Relaxed surfaces of Mg2Pd6B (Fm-3m)

Miller indices refer to the conventional cell with roughly a = 8.1 Å. A slab's termination, or an adsorbate's site, needn't be the most stable one. Unless it was free, the lattice is the bulk crystal's, which may come from another functional.

A (111) slab (2 B, 4 Mg and 12 Pd atoms), relaxed in RPBE:
18
Lattice="5.7962 0 0 -2.8981 5.0197 0 0 0 21.4712" pbc="T T F"
Pd 2.898 0.04 7.183
Pd 1.484 2.49 7.183
Pd 4.313 2.49 7.183
Mg 0 0 7.277
B 0 3.346 8.359
Mg 2.898 1.673 9.518
Pd 0 1.641 9.585
Pd -1.477 4.199 9.585
Pd 1.477 4.199 9.585
Pd 1.422 0.821 11.886
Pd 4.375 0.821 11.886
Pd 2.898 3.378 11.886
Mg 0 3.346 11.953
B 2.898 1.673 13.112
Mg 0 0 14.194
Pd -1.414 2.53 14.289
Pd 1.414 2.53 14.289
Pd 0 4.98 14.289

A (111) slab with C added as an adsorbate (6 B, 1 C, 12 Mg and 36 Pd atoms), relaxed in RPBE with the first 27 atoms held:
55
Lattice="0 10.0393 0 -8.6943 5.0197 0 0 0 21.4712" pbc="T T F"
Pd -4.313 2.49 5.933
Pd -1.484 2.49 5.933
Pd -5.796 5.06 5.933
Pd 0 5.06 5.933
Pd -7.211 7.51 5.933
Pd -4.382 7.51 5.933
Pd -1.414 7.51 5.933
Pd -2.898 10.079 5.933
Pd -7.28 12.529 5.933
Mg 0 0 6.027
Mg -2.898 5.02 6.027
Mg -5.796 10.039 6.027
B -5.796 3.346 7.109
B 0 3.346 7.109
B -2.898 8.366 7.109
Pd 0 1.641 8.335
Mg -2.898 1.673 8.268
Pd -7.273 4.199 8.335
Pd -4.32 4.199 8.335
Pd -1.477 4.199 8.335
Mg -5.796 6.693 8.268
Pd -2.898 6.661 8.335
Mg 0 6.693 8.268
Pd -7.218 9.219 8.335
Pd -4.375 9.219 8.335
Pd -1.422 9.219 8.335
Pd -5.796 11.681 8.335
Pd -4.271 5.812 10.601
Pd 0 8.454 10.601
Pd -4.424 10.832 10.601
Pd -1.43 0.855 10.667
Mg -5.796 3.346 10.704
Mg 0 3.347 10.671
Pd -2.873 3.354 10.667
Pd -1.443 5.831 10.667
Pd -7.265 5.875 10.667
Pd -5.822 8.373 10.667
Mg -2.898 8.366 10.704
Pd -7.252 10.85 10.667
B -5.677 6.624 11.82
B 0 6.831 11.82
B -3.018 11.644 11.82
Mg -2.945 5.047 12.968
Mg 0 9.985 12.968
Mg -5.75 10.067 12.968
Pd -4.383 2.538 13.054
Pd -5.803 4.975 13.055
Pd -1.491 7.547 13.054
Pd -4.312 7.557 13.055
Pd -2.892 9.995 13.054
Pd -7.204 12.566 13.054
Pd -1.457 2.506 13.166
Pd -0.001 5.029 13.166
Pd -7.238 7.525 13.165
C 0 3.347 14.06

A (111) slab with C added as an adsorbate (6 B, 1 C, 12 Mg and 36 Pd atoms), relaxed in RPBE with the first 27 atoms held:
55
Lattice="0 10.0393 0 -8.6943 5.0197 0 0 0 21.4712" pbc="T T F"
Pd -4.313 2.49 5.933
Pd -1.484 2.49 5.933
Pd -5.796 5.06 5.933
Pd 0 5.06 5.933
Pd -7.211 7.51 5.933
Pd -4.382 7.51 5.933
Pd -1.414 7.51 5.933
Pd -2.898 10.079 5.933
Pd -7.28 12.529 5.933
Mg 0 0 6.027
Mg -2.898 5.02 6.027
Mg -5.796 10.039 6.027
B -5.796 3.346 7.109
B 0 3.346 7.109
B -2.898 8.366 7.109
Pd 0 1.641 8.335
Mg -2.898 1.673 8.268
Pd -7.273 4.199 8.335
Pd -4.32 4.199 8.335
Pd -1.477 4.199 8.335
Mg -5.796 6.693 8.268
Pd -2.898 6.661 8.335
Mg 0 6.693 8.268
Pd -7.218 9.219 8.335
Pd -4.375 9.219 8.335
Pd -1.422 9.219 8.335
Pd -5.796 11.681 8.335
Pd -7.265 5.841 10.636
Pd -4.324 5.847 10.636
Pd -1.472 5.847 10.636
Pd -5.799 8.391 10.636
Pd -7.225 10.861 10.636
Pd -8.691 13.41 10.636
Pd -1.413 0.816 10.659
Mg -5.808 3.353 10.679
Pd -2.898 3.388 10.659
Mg -8.682 8.373 10.679
Mg -2.898 8.352 10.679
Pd -4.383 10.855 10.659
B -2.898 1.673 11.773
B -5.796 6.693 11.88
B 0 6.693 11.88
Mg -8.632 4.984 12.952
Pd -5.761 4.952 13.028
Pd -0.035 4.952 13.028
Mg -2.898 5.092 12.952
Pd -7.322 7.533 13.028
Pd -4.306 7.594 13.028
Pd -1.49 7.594 13.028
Mg -5.858 10.003 12.952
Pd -7.169 12.553 13.028
Pd -4.329 2.499 13.226
Pd -1.467 2.499 13.226
Pd -2.898 10.06 13.226
C -2.898 1.673 14.269

A (111) slab with CH3 added as an adsorbate (6 B, 1 C, 3 H, 12 Mg and 36 Pd atoms), relaxed in RPBE with the first 27 atoms held:
58
Lattice="0 10.0393 0 -8.6943 5.0197 0 0 0 21.4712" pbc="T T F"
Pd -4.313 2.49 5.933
Pd -1.484 2.49 5.933
Pd -5.796 5.06 5.933
Pd 0 5.06 5.933
Pd -7.211 7.51 5.933
Pd -4.382 7.51 5.933
Pd -1.414 7.51 5.933
Pd -2.898 10.079 5.933
Pd -7.28 12.529 5.933
Mg 0 0 6.027
Mg -2.898 5.02 6.027
Mg -5.796 10.039 6.027
B -5.796 3.346 7.109
B 0 3.346 7.109
B -2.898 8.366 7.109
Pd 0 1.641 8.335
Mg -2.898 1.673 8.268
Pd -7.273 4.199 8.335
Pd -4.32 4.199 8.335
Pd -1.477 4.199 8.335
Mg -5.796 6.693 8.268
Pd -2.898 6.661 8.335
Mg 0 6.693 8.268
Pd -7.218 9.219 8.335
Pd -4.375 9.219 8.335
Pd -1.422 9.219 8.335
Pd -5.796 11.681 8.335
Pd -1.423 0.827 10.634
Pd -2.895 3.375 10.633
Pd -7.272 5.846 10.634
Pd -4.323 5.843 10.634
Pd -1.472 5.839 10.633
Pd -5.8 8.395 10.633
Pd 0 8.395 10.634
Pd -7.223 10.859 10.633
Pd -4.372 10.862 10.634
Mg -5.797 3.347 10.7
Mg 0 3.347 10.688
Mg -2.899 8.367 10.7
B -2.892 1.678 11.87
B -5.804 6.698 11.87
B -0.001 6.687 11.869
Mg -2.907 5.026 12.911
Mg -5.789 10.045 12.911
Mg -0.001 10.031 12.912
Pd -1.393 2.545 13.043
Pd -5.789 4.977 13.036
Pd 0 4.953 13.043
Pd -4.306 7.545 13.035
Pd -7.303 7.564 13.044
Pd -1.483 7.559 13.036
Pd -2.906 9.997 13.036
Pd -7.213 12.579 13.036
Pd -4.389 12.565 13.036
C -0.003 3.368 14.908
H -0.886 2.86 15.334
H -0.002 4.388 15.333
H -7.815 7.878 15.335

A (111) slab with CH3 added as an adsorbate (6 B, 1 C, 3 H, 12 Mg and 36 Pd atoms), relaxed in RPBE with the first 27 atoms held:
58
Lattice="0 10.0393 0 -8.6943 5.0197 0 0 0 21.4712" pbc="T T F"
Pd -4.313 2.49 5.933
Pd -1.484 2.49 5.933
Pd -5.796 5.06 5.933
Pd 0 5.06 5.933
Pd -7.211 7.51 5.933
Pd -4.382 7.51 5.933
Pd -1.414 7.51 5.933
Pd -2.898 10.079 5.933
Pd -7.28 12.529 5.933
Mg 0 0 6.027
Mg -2.898 5.02 6.027
Mg -5.796 10.039 6.027
B -5.796 3.346 7.109
B 0 3.346 7.109
B -2.898 8.366 7.109
Pd 0 1.641 8.335
Mg -2.898 1.673 8.268
Pd -7.273 4.199 8.335
Pd -4.32 4.199 8.335
Pd -1.477 4.199 8.335
Mg -5.796 6.693 8.268
Pd -2.898 6.661 8.335
Mg 0 6.693 8.268
Pd -7.218 9.219 8.335
Pd -4.375 9.219 8.335
Pd -1.422 9.219 8.335
Pd -5.796 11.681 8.335
Pd -2.901 3.374 10.629
Pd -4.324 5.839 10.633
Pd -5.798 8.388 10.626
Pd -0.004 8.395 10.633
Pd -7.228 10.863 10.626
Pd -4.384 10.855 10.635
Pd -1.427 10.86 10.629
Mg -5.793 3.348 10.699
Pd -1.47 5.822 10.652
Pd -7.285 5.856 10.652
Mg -8.689 8.369 10.698
Mg -2.895 8.368 10.699
B -5.806 6.692 11.868
B -0.006 6.685 11.868
B -2.91 11.705 11.859
Mg -2.902 5.014 12.924
Mg -5.812 10.03 12.924
Mg -0.007 10.039 12.924
Pd -1.417 2.528 12.999
Pd -5.787 4.981 13.039
Pd -4.293 7.536 13.017
Pd -1.478 7.557 13.039
Pd -2.913 9.995 13.042
Pd -7.212 12.592 13.017
Pd -4.393 12.559 13.042
Pd -7.294 7.573 13.075
Pd -8.681 9.975 13.075
C -7.724 8.926 14.953
H -6.818 9.449 15.291
H -7.71 7.922 15.412
H -8.586 9.44 15.412
